Relaxed structures from a DFT study of randomly placed Si atoms on Ti sites in TiN (Fm-3m); 5.8 per 100 lattice sites, or 12% of the Ti sites

They can include metastable forms, forms that only their symmetry keeps from distorting, and reference structures, such as a clean host or a free molecule. Many lattices were held, and may come from another functional. Learned potentials proposed many of the starting structures, and made any amorphous part.

A periodic cell (104 N, 12 Si and 92 Ti atoms), relaxed in PBEsol with the lattice free:
208
Lattice="6.2946 -8.3887 6.2819 -10.4696 -6.2777 -0.0029 4.194 -6.2926 -10.4689" pbc="T T T"
N -4.164 -14.777 -8.388
Ti -4.18 -12.565 -8.381
N -2.096 -12.578 -8.372
Ti 0.025 -12.573 -8.378
N -4.186 -10.485 -8.38
N 0.026 -10.47 -8.381
Ti 2.116 -10.483 -8.386
Ti 4.176 -8.384 -8.378
N 2.085 -8.189 -8.388
N 3.989 -6.285 -8.389
Ti -2.095 -10.474 -8.326
Ti -0.011 -8.394 -8.343
Si 2.103 -6.27 -8.236
N 6.305 -10.49 -6.49
N 2.098 -6.283 -6.401
Ti -2.045 -16.757 -6.271
N 0.03 -16.765 -6.303
N -2.071 -14.667 -6.304
Ti 0.03 -14.678 -6.31
N 2.123 -14.676 -6.306
Ti -4.186 -14.649 -6.26
N -4.171 -12.578 -6.301
Ti -2.089 -12.562 -6.297
N 0.013 -12.579 -6.283
Ti 2.115 -12.575 -6.291
N 4.205 -12.591 -6.278
Ti 6.281 -12.557 -6.254
N -6.282 -10.463 -6.279
Ti -4.18 -10.495 -6.282
N -2.085 -10.478 -6.26
Ti 0.009 -10.498 -6.286
N 2.107 -10.492 -6.288
Ti -2.096 -8.387 -6.3
Ti 2.12 -8.427 -6.305
N 4.189 -8.395 -6.28
Ti -0.04 -6.274 -6.277
Ti 2.08 -4.144 -6.261
Ti 4.191 -10.504 -6.25
Ti 4.228 -6.285 -6.244
N -0.004 -8.388 -6.069
N -4.19 -8.372 -6.014
N 8.372 -14.688 -4.36
Ti 2.109 -18.898 -4.217
N 0.016 -18.848 -4.194
N -2.077 -16.76 -4.191
Ti -0.009 -16.769 -4.199
N 2.276 -16.775 -4.189
Si 4.199 -16.776 -4.182
N 6.141 -16.773 -4.176
N 4.214 -14.841 -4.179
N -4.182 -14.678 -4.19
Ti -2.078 -14.695 -4.224
N 0.02 -14.674 -4.197
Ti 2.11 -14.654 -4.196
Ti 6.288 -14.652 -4.18
Ti -4.217 -12.579 -4.225
Ti 0.033 -12.589 -4.209
N 2.118 -12.589 -4.17
Ti 4.212 -12.57 -4.193
N 6.291 -12.585 -4.183
Ti 8.373 -12.558 -4.202
Ti -6.298 -10.538 -4.198
Ti -2.094 -10.516 -4.233
Ti 2.114 -10.524 -4.175
N 4.207 -10.486 -4.174
Ti 6.304 -10.513 -4.196
N -4.191 -10.35 -4.171
N -0.013 -10.295 -4.173
Si 0.164 -8.391 -4.182
N 1.98 -8.388 -4.163
Ti 4.208 -8.377 -4.187
N 0.006 -6.489 -4.181
Ti 2.118 -6.261 -4.161
N 4.182 -6.312 -4.165
N -4.201 -6.207 -4.176
Ti -2.063 -6.243 -4.207
Ti -0.005 -4.19 -4.184
N 2.082 -4.186 -4.177
Si -4.21 -8.465 -4.117
N -2.094 -12.559 -3.986
N -6.13 -8.365 -4.047
N -2.317 -8.385 -4.003
N -0.123 -8.389 -2.294
N 4.204 -16.762 -2.227
N -4.312 -8.366 -2.221
Ti 0.045 -18.837 -2.093
Ti -2.066 -16.764 -2.103
N 0.02 -16.763 -2.101
Ti -4.216 -14.67 -2.096
Ti 0.05 -14.691 -2.083
N 2.117 -14.671 -2.103
Ti 4.171 -14.675 -2.052
N 6.494 -14.678 -2.099
N -2.076 -14.538 -2.092
N 8.396 -12.752 -2.101
Si -2.083 -12.686 -2.091
N -3.996 -12.564 -2.109
N -0.173 -12.572 -2.112
Ti 2.091 -12.57 -2.077
N 4.177 -12.596 -2.098
Ti 6.271 -12.573 -2.091
Ti -4.26 -10.535 -2.075
Ti 0.089 -10.519 -2.074
N 2.116 -10.484 -2.08
Ti 4.177 -10.504 -2.086
N 6.296 -10.482 -2.104
N -6.299 -10.306 -2.097
N -8.206 -8.373 -2.118
Si -6.282 -8.362 -2.123
Si -1.979 -8.402 -2.13
N 4.179 -8.385 -2.088
N -2.101 -6.493 -2.081
N -6.291 -6.435 -2.101
N 2.102 -6.301 -2.092
Ti 4.178 -6.285 -2.081
Ti 0.022 -6.226 -2.068
N 0.01 -4.182 -2.11
Ti 2.088 -4.218 -2.097
Ti -0.003 -2.121 -2.094
Ti 2.103 -16.771 -2.046
N -2.093 -10.336 -2.004
Ti 2.123 -8.394 -2.026
Ti -4.194 -6.236 -2.04
Ti -2.067 -4.188 -2.044
N -2.091 -12.401 -0.204
N -2.078 -8.516 -0.212
N -6.274 -8.372 -0.191
Si -2.087 -10.467 -0.094
N -2.082 -16.753 -0.014
Ti 0.001 -16.758 -0.034
N -4.173 -14.667 -0.008
Ti -2.084 -14.723 0.019
N 0.006 -14.67 -0.001
Ti 2.105 -14.679 -0.026
N 4.189 -14.695 0.014
Ti -4.231 -12.575 0.007
Ti 0.046 -12.584 -0.012
Ti 4.221 -12.601 -0.008
N 6.292 -12.579 0.011
Ti -6.24 -10.496 -0.01
N -4.025 -10.46 -0.025
N -0.14 -10.468 -0.013
Ti 2.092 -10.475 -0.006
N 4.196 -10.481 0.004
Ti 6.301 -10.49 0.013
Ti 0.056 -8.371 0.032
Ti 4.212 -8.368 -0.028
Ti -8.394 -8.325 -0.025
Ti -4.205 -8.345 0.006
N -8.378 -6.275 0.003
Ti -6.291 -6.275 -0.002
N -4.188 -6.282 0.012
N 0.006 -6.3 0.002
Ti 2.116 -6.304 -0.012
N 4.19 -6.288 -0.011
Ti -2.092 -6.23 0.012
Ti -4.175 -4.213 -0.003
N -2.1 -4.181 0.019
Ti -0.031 -4.207 -0.04
N -6.275 -4.015 0.005
Ti -2.082 -2.119 -0.001
N -0.008 -2.096 -0.001
N 2.12 -12.569 0.232
N 2.134 -8.395 0.209
N 2.104 -4.194 0.196
N -2.075 -10.471 1.85
Ti -2.131 -16.764 2.067
Ti -4.13 -14.657 2.064
N -2.095 -14.663 2.094
Ti -0.05 -14.623 2.072
Si 2.108 -12.729 2.1
N -4.158 -12.571 2.081
Ti -2.081 -12.573 2.106
N 0.199 -12.559 2.101
N 4.02 -12.589 2.119
N -6.453 -10.467 2.086
Ti -4.171 -10.472 2.062
Ti 0.013 -10.48 2.087
Ti 4.217 -10.54 2.086
N 6.29 -10.489 2.095
N 2.108 -10.345 2.103
Ti -6.234 -8.372 2.079
N -4.153 -8.376 2.065
Ti -2.074 -8.374 2.094
N 0.204 -8.392 2.103
Si 2.156 -8.384 2.129
N 2.118 -6.43 2.102
N -2.075 -6.279 2.088
Ti 0.005 -6.299 2.097
Ti 4.233 -6.246 2.052
N 0.197 -4.197 2.091
Si 2.094 -4.059 2.078
N 4.076 -8.392 2.231
N 2.115 -12.58 3.994
Ti -2.082 -10.486 4.147
N 2.243 -8.389 4.06
Ti -2.096 -14.647 4.19
N -2.08 -12.568 4.161
Ti -0.014 -12.58 4.191
Ti -4.149 -12.548 4.171
Ti 2.099 -10.529 4.191
N 4.203 -10.345 4.197
Ti -0.002 -8.371 4.179
Si 4.188 -8.377 4.169
N 6.107 -8.389 4.163
N 4.202 -6.449 4.178
N 0.012 -10.478 4.344
Ti -4.151 -14.655 6.254

A periodic cell (104 N, 12 Si and 92 Ti atoms), relaxed in PBEsol with the lattice free:
208
Lattice="-10.471 -0.0147 -6.2765 -4.177 8.3541 8.3693 4.2098 8.3857 -8.3846" pbc="T T T"
N -6.257 8.371 -12.579
Ti -4.149 8.366 -12.584
Ti -4.172 6.249 -10.471
N -6.285 6.275 -10.47
Ti -6.308 8.397 -10.482
Ti -2.046 8.369 -10.495
N 0.035 8.379 -10.479
Ti -8.344 10.474 -10.472
N -6.256 10.478 -10.485
Ti -4.172 10.496 -10.509
N -4.179 8.387 -10.319
Si -4.182 8.394 -8.452
Ti -8.37 4.174 -8.397
N -6.276 4.17 -8.379
Ti -6.265 6.241 -8.366
N -8.363 6.277 -8.389
Ti -2.07 6.263 -8.415
N -4.164 6.475 -8.367
Ti -8.366 8.369 -8.362
N -6.089 8.372 -8.353
N -2.262 8.362 -8.38
Ti -0.001 8.357 -8.373
N 2.105 8.388 -8.405
N -8.364 10.454 -8.373
Ti -6.312 10.461 -8.44
Ti -2.026 10.49 -8.392
Ti -8.339 12.545 -8.413
N -4.177 10.29 -8.219
N -6.24 12.532 -8.22
Ti -8.345 2.066 -6.294
N -6.275 2.071 -6.283
N -8.355 4.176 -6.28
Ti -6.241 4.174 -6.287
N -3.998 4.174 -6.278
Ti -4.216 6.226 -6.32
N -10.453 6.267 -6.278
Ti -8.345 6.286 -6.297
N -6.27 6.269 -6.275
Ti 0.043 6.337 -6.309
N 2.109 6.277 -6.285
Ti -6.32 8.334 -6.259
N -8.368 8.354 -6.284
Ti -2.021 8.39 -6.335
N 0.017 8.386 -6.291
Ti 2.087 8.373 -6.306
N -10.452 10.448 -6.279
Ti -8.373 10.42 -6.274
Si -4.199 10.424 -6.283
N -2.258 10.472 -6.281
Ti 0.007 10.461 -6.311
N 2.1 10.489 -6.318
N -6.146 10.573 -6.256
N -4.29 12.359 -6.279
N -8.163 12.522 -6.28
Si -6.236 12.499 -6.268
Ti -2.056 12.58 -6.295
N -6.232 14.43 -6.275
N -10.435 14.623 -6.293
Ti -8.345 14.645 -6.298
Si -2.045 4.192 -6.234
N -4.18 8.491 -6.198
N -2.071 6.09 -6.113
N -2.086 4.015 -4.35
N -4.168 10.287 -4.305
N -6.242 12.523 -4.314
Ti -10.473 2.101 -4.166
N -8.363 2.075 -4.182
Ti -6.266 2.073 -4.203
N -4.013 2.085 -4.206
N -10.463 4.172 -4.189
Ti -8.352 4.178 -4.171
N -6.279 4.171 -4.189
Ti -4.238 4.173 -4.193
Ti 0.068 4.197 -4.153
Ti -10.445 6.216 -4.218
N -8.362 6.275 -4.187
Ti -6.296 6.266 -4.188
N -0.209 6.273 -4.203
Ti 2.104 6.256 -4.205
N -4.041 6.421 -4.219
Si -2.102 6.407 -4.197
N -2.216 8.252 -4.215
Ti -8.311 8.365 -4.204
N -6.103 8.354 -4.185
Si -4.156 8.374 -4.221
Ti 0.059 8.384 -4.206
N 2.099 8.373 -4.196
N -8.358 10.448 -4.184
Ti -10.376 10.498 -4.2
Ti -2.054 10.513 -4.166
N 0.017 10.473 -4.208
N -10.459 12.545 -4.195
Ti -8.358 12.533 -4.155
N -2.066 12.556 -4.206
Ti 0.034 12.586 -4.199
Ti -10.457 14.611 -4.191
N -8.351 14.633 -4.195
Ti -6.243 14.647 -4.17
N -4.145 14.63 -4.201
N -10.58 8.381 -4.051
Ti -6.315 10.436 -4.097
Ti -4.151 12.583 -4.139
N -2.078 2.094 -2.329
N -2.092 6.265 -2.315
N -4.176 8.373 -2.296
N -12.445 8.359 -2.237
N -6.289 2.088 -2.103
Ti -4.204 2.087 -2.09
Ti 0.023 2.084 -2.095
Ti -10.472 4.163 -2.085
N -8.38 4.175 -2.086
Ti -6.281 4.192 -2.09
N -4.171 4.184 -2.122
Ti -2.076 4.185 -2.07
N 0.008 4.18 -2.104
Ti -8.352 6.248 -2.074
N -6.275 6.276 -2.105
Ti -4.201 6.285 -2.051
Ti 0.022 6.281 -2.075
N -10.464 6.419 -2.108
Si -10.467 8.358 -2.112
N -8.546 8.36 -2.111
Ti -6.272 8.36 -2.106
N 0.018 8.369 -2.109
N -10.475 10.284 -2.102
Ti -4.155 10.447 -2.07
Ti -8.343 10.472 -2.1
N -2.065 10.459 -2.116
Ti 0.025 10.455 -2.097
N -12.534 12.534 -2.109
Ti -10.461 12.533 -2.112
N -8.359 12.541 -2.076
Ti -6.265 12.534 -2.104
N -4.169 12.54 -2.098
Ti -2.073 12.543 -2.104
N 0.031 12.562 -2.093
N -6.261 14.625 -2.093
Ti -4.168 14.635 -2.096
N -2.062 14.643 -2.109
Ti 0.041 14.671 -2.127
Ti -2.087 8.386 -2.022
N -6.253 10.449 -1.854
N -10.472 8.361 -0.189
Ti -4.133 8.333 -0.096
Ti -2.062 10.457 -0.065
Ti -4.131 12.576 -0.057
N -4.178 2.087 -0.014
Ti -2.103 2.101 -0.023
N 0.008 2.096 -0.01
Ti -8.363 4.227 -0.027
N -6.283 4.184 0.006
Ti -4.184 4.204 -0.03
N -2.091 4.189 -0.019
Ti -0.006 4.193 -0.033
N -12.545 6.25 0.006
Ti -6.271 6.246 -0.02
Ti -10.447 6.257 0.01
N -8.361 6.261 0.006
N -4.184 6.284 0.005
Ti -2.088 6.274 -0.041
Ti -12.58 8.335 0.013
Ti -8.385 8.308 0.006
Ti 0.034 8.381 -0.043
N -12.528 10.428 -0.001
N -8.179 10.45 0.018
Si -6.263 10.447 0.04
Ti -10.444 10.463 0.011
N -2.064 12.539 0.007
Ti -0.003 12.539 0.008
Ti -8.372 12.574 -0.004
N -4.172 14.634 -0.01
Ti -2.08 14.64 -0.003
N -4.324 10.444 0.134
N -2.075 8.378 0.211
N -6.25 8.524 0.171
N -6.25 12.393 0.195
N -4.198 4.183 2.077
Ti -2.098 4.195 2.07
Ti -8.359 6.29 2.084
Ti -4.174 6.254 2.07
N -6.248 6.491 2.092
N -2.089 6.488 2.082
Ti -14.625 8.336 2.057
N -12.522 8.33 2.089
Ti -10.426 8.332 2.079
N -8.185 8.372 2.092
Si -6.243 8.375 2.093
Si -1.987 8.388 2.108
N -4.27 8.497 2.08
N -2.292 10.3 2.095
N -6.175 10.424 2.082
Si -4.197 10.407 2.079
Ti -8.441 10.455 2.088
N -4.301 12.357 2.091
Ti -2.063 12.565 2.102
N -6.251 8.523 4.005
N -4.32 10.441 4.027
N -2.086 4.185 4.158
Ti -6.263 6.22 4.191
Ti -2.109 6.24 4.213
N -4.183 6.274 4.164
N -10.467 8.343 4.166
Ti -8.414 8.314 4.182
Ti -4.144 8.32 4.244
Si -6.258 10.442 4.166
Ti -2.101 10.507 4.226
Ti -6.258 8.343 6.292
N -4.182 8.364 6.279

A periodic cell (104 N, 12 Si and 92 Ti atoms), relaxed in PBEsol with the lattice free:
208
Lattice="0.0023 -8.3848 8.3666 -4.1704 8.3881 8.3689 -12.5634 -2.1084 -2.1071" pbc="T T T"
N -8.376 -2.089 -0.253
Ti -10.472 -2.162 0.009
Ti -6.269 -2.11 0.014
N -12.557 -1.923 -0.045
Ti -8.356 0.018 0.048
N -6.294 -0.012 -0.009
Ti -4.211 0.006 0.014
N -12.55 0.006 1.857
Ti -8.377 -2.098 2.02
N -12.575 -4.214 2.076
Ti -10.491 -4.184 2.055
Ti -12.536 -2.113 2.1
N -10.453 -2.091 2.075
N -6.286 -2.104 2.081
Ti -4.197 -2.088 2.079
N -2.087 -2.088 2.1
Ti -10.467 0 2.097
Ti -6.247 -0.007 2.056
N -4.174 -0.001 2.109
Ti -2.103 -0.009 2.099
Ti -12.536 2.104 2.117
N -10.466 2.083 2.088
N -6.264 2.098 2.105
Ti -4.172 2.086 2.113
N -8.372 -4.191 2.266
N -8.35 -0.006 2.255
Ti -10.487 -6.329 4.103
Ti -12.51 -4.174 4.144
Ti -12.509 -0.034 4.105
Ti -14.658 2.126 4.103
Ti -10.447 2.109 4.145
N -8.378 -6.168 4.172
Si -8.372 -4.298 4.167
N -10.27 -4.201 4.177
N -6.477 -4.196 4.171
Ti -4.171 -4.202 4.199
N -2.092 -4.191 4.192
N -12.557 -2.105 4.175
Ti -10.477 -2.095 4.163
Ti -6.236 -2.087 4.192
N -4.169 -2.108 4.178
Ti -2.099 -2.092 4.181
N -8.362 -1.985 4.156
N -10.286 0.003 4.164
Si -8.347 -0.012 4.177
N -6.433 0.005 4.188
Ti -4.172 -0.008 4.208
N -2.083 -0.004 4.181
N -8.36 1.942 4.187
Ti -6.256 2.125 4.203
N -4.177 2.087 4.191
Ti -2.089 2.084 4.184
Ti -8.378 4.172 4.193
N -6.285 4.189 4.184
Ti -4.179 4.175 4.202
N -12.547 2.074 4.325
N -12.566 -6.313 4.354
N -14.644 -0.019 4.448
N -8.376 -4.204 6.076
N -8.369 0.004 6.105
Ti -2.109 -4.239 6.241
Ti -12.51 -2.135 6.249
N -12.638 0.095 6.244
N -8.552 -8.453 6.273
Si -10.505 -8.365 6.287
Ti -6.25 -8.333 6.296
N -2.096 -6.459 6.269
N -10.601 -6.434 6.269
Si -12.55 -6.318 6.279
Ti -8.338 -6.297 6.301
N -6.292 -6.281 6.263
Ti -4.219 -6.291 6.27
N -12.648 -4.373 6.276
Ti -10.468 -4.152 6.288
Ti -6.238 -4.204 6.286
N -4.167 -4.192 6.272
N -10.443 -2.113 6.262
Ti -8.369 -2.095 6.293
N -6.275 -2.11 6.285
Ti -4.194 -2.086 6.269
Ti -10.467 -0.049 6.264
Ti -6.236 -0.033 6.285
N -4.161 0 6.28
Ti -2.073 -0.012 6.273
Si -14.455 0.196 6.262
N -14.504 2.018 6.259
Si -12.518 2.142 6.269
N -10.633 2.086 6.259
Ti -8.393 2.136 6.277
Ti -4.175 2.083 6.27
N -12.57 4.033 6.27
Ti -14.681 4.193 6.258
Ti -10.431 4.177 6.301
N -8.364 4.19 6.263
Ti -6.296 4.21 6.261
N -4.193 4.186 6.285
Ti -8.386 6.25 6.298
Ti -4.167 6.28 6.292
N -12.453 -8.3 6.357
N -2.059 -2.13 6.448
N -6.28 2.107 6.449
N -14.645 -0.019 8.082
N -10.59 -8.391 8.199
N -2.083 -8.389 8.199
N -12.543 -6.441 8.227
N -12.542 2.085 8.173
Si -12.531 -8.382 8.324
Ti -4.201 -4.213 8.349
Ti -10.444 -2.105 8.329
N -14.626 4.181 8.338
Ti -10.415 -6.253 8.414
N -8.353 -6.294 8.357
Ti -6.266 -6.295 8.353
N -4.177 -6.292 8.378
Ti -2.145 -6.306 8.355
Ti -12.504 -4.185 8.405
N -10.444 -4.19 8.354
Ti -8.368 -4.207 8.368
N -6.27 -4.18 8.374
N -1.923 -4.114 8.371
Ti -14.654 -2.123 8.367
N -12.545 -2.12 8.352
N -8.351 -2.109 8.361
Ti -6.273 -2.08 8.371
N -3.977 -2.131 8.369
Si -2.043 -2.136 8.368
N -2.042 -0.202 8.367
Ti -12.498 -0.032 8.414
N -10.443 -0.005 8.351
Ti -8.374 -0.023 8.381
Ti -4.187 -0.035 8.356
N -6.279 0.163 8.378
Ti -14.663 2.136 8.424
Ti -10.431 2.102 8.371
N -8.201 2.094 8.361
Si -6.261 2.11 8.373
N -4.315 2.107 8.374
N -6.265 4.047 8.371
Ti -16.716 4.178 8.361
Ti -12.544 4.205 8.383
N -10.472 4.194 8.359
Ti -8.398 4.202 8.35
Ti -4.191 4.251 8.361
N -8.354 6.292 8.373
Ti -6.266 6.288 8.369
N -4.189 6.29 8.38
Ti -4.162 8.303 8.351
N -2.063 -2.121 10.294
N -6.268 2.098 10.302
N -14.634 -6.303 10.435
Ti -8.384 -6.288 10.432
N -1.91 -6.293 10.439
Ti -10.471 -4.225 10.426
N -14.649 -2.114 10.43
Ti -12.586 -2.1 10.413
Ti -8.349 -2.093 10.438
N -6.276 -2.094 10.447
N -12.569 -0.012 10.445
Ti -10.469 0.015 10.437
N -8.358 -0.005 10.45
N -14.636 2.09 10.449
Ti -12.53 2.078 10.429
Ti -10.431 4.191 10.42
Ti -14.656 -4.202 10.466
N -12.567 -4.188 10.451
N -8.357 -4.193 10.457
Ti -6.244 -4.182 10.469
N -4.175 -4.198 10.462
Ti -2.13 -4.212 10.514
Ti -4.203 -2.095 10.462
Ti -14.662 -0.019 10.455
Ti -6.258 -0.019 10.465
N -4.181 -0.002 10.452
N -10.463 2.099 10.456
Ti -8.4 2.088 10.454
Ti -4.171 2.087 10.484
N -8.355 4.195 10.468
Ti -6.267 4.22 10.495
N -4.174 4.202 10.464
N -10.485 -2.1 10.646
N -14.651 -4.186 12.537
Ti -12.579 -4.236 12.499
Ti -14.689 -2.111 12.485
Ti -6.276 -2.131 12.526
N -4.187 -2.101 12.547
Ti -8.398 0.029 12.525
Ti -4.152 0.013 12.537
Ti -12.571 0.066 12.471
Ti -10.432 2.07 12.541
N -8.358 2.105 12.538
Ti -6.275 2.101 12.545
N -4.182 2.104 12.54
Ti -4.166 4.189 12.539
N -10.475 -4.034 12.55
Si -10.492 -2.104 12.556
N -8.57 -2.106 12.563
N -10.487 -0.153 12.561
N -12.467 -2.089 12.71
N -14.654 -0.019 12.695
N -6.286 -0.015 12.695
N -10.65 -2.078 14.502
N -14.496 -1.974 14.606
Si -12.563 -1.913 14.6
N -6.296 -1.932 14.637
N -8.221 -0.007 14.635
Si -6.283 -0.01 14.621
N -4.343 0.002 14.635
Ti -4.161 2.098 14.567
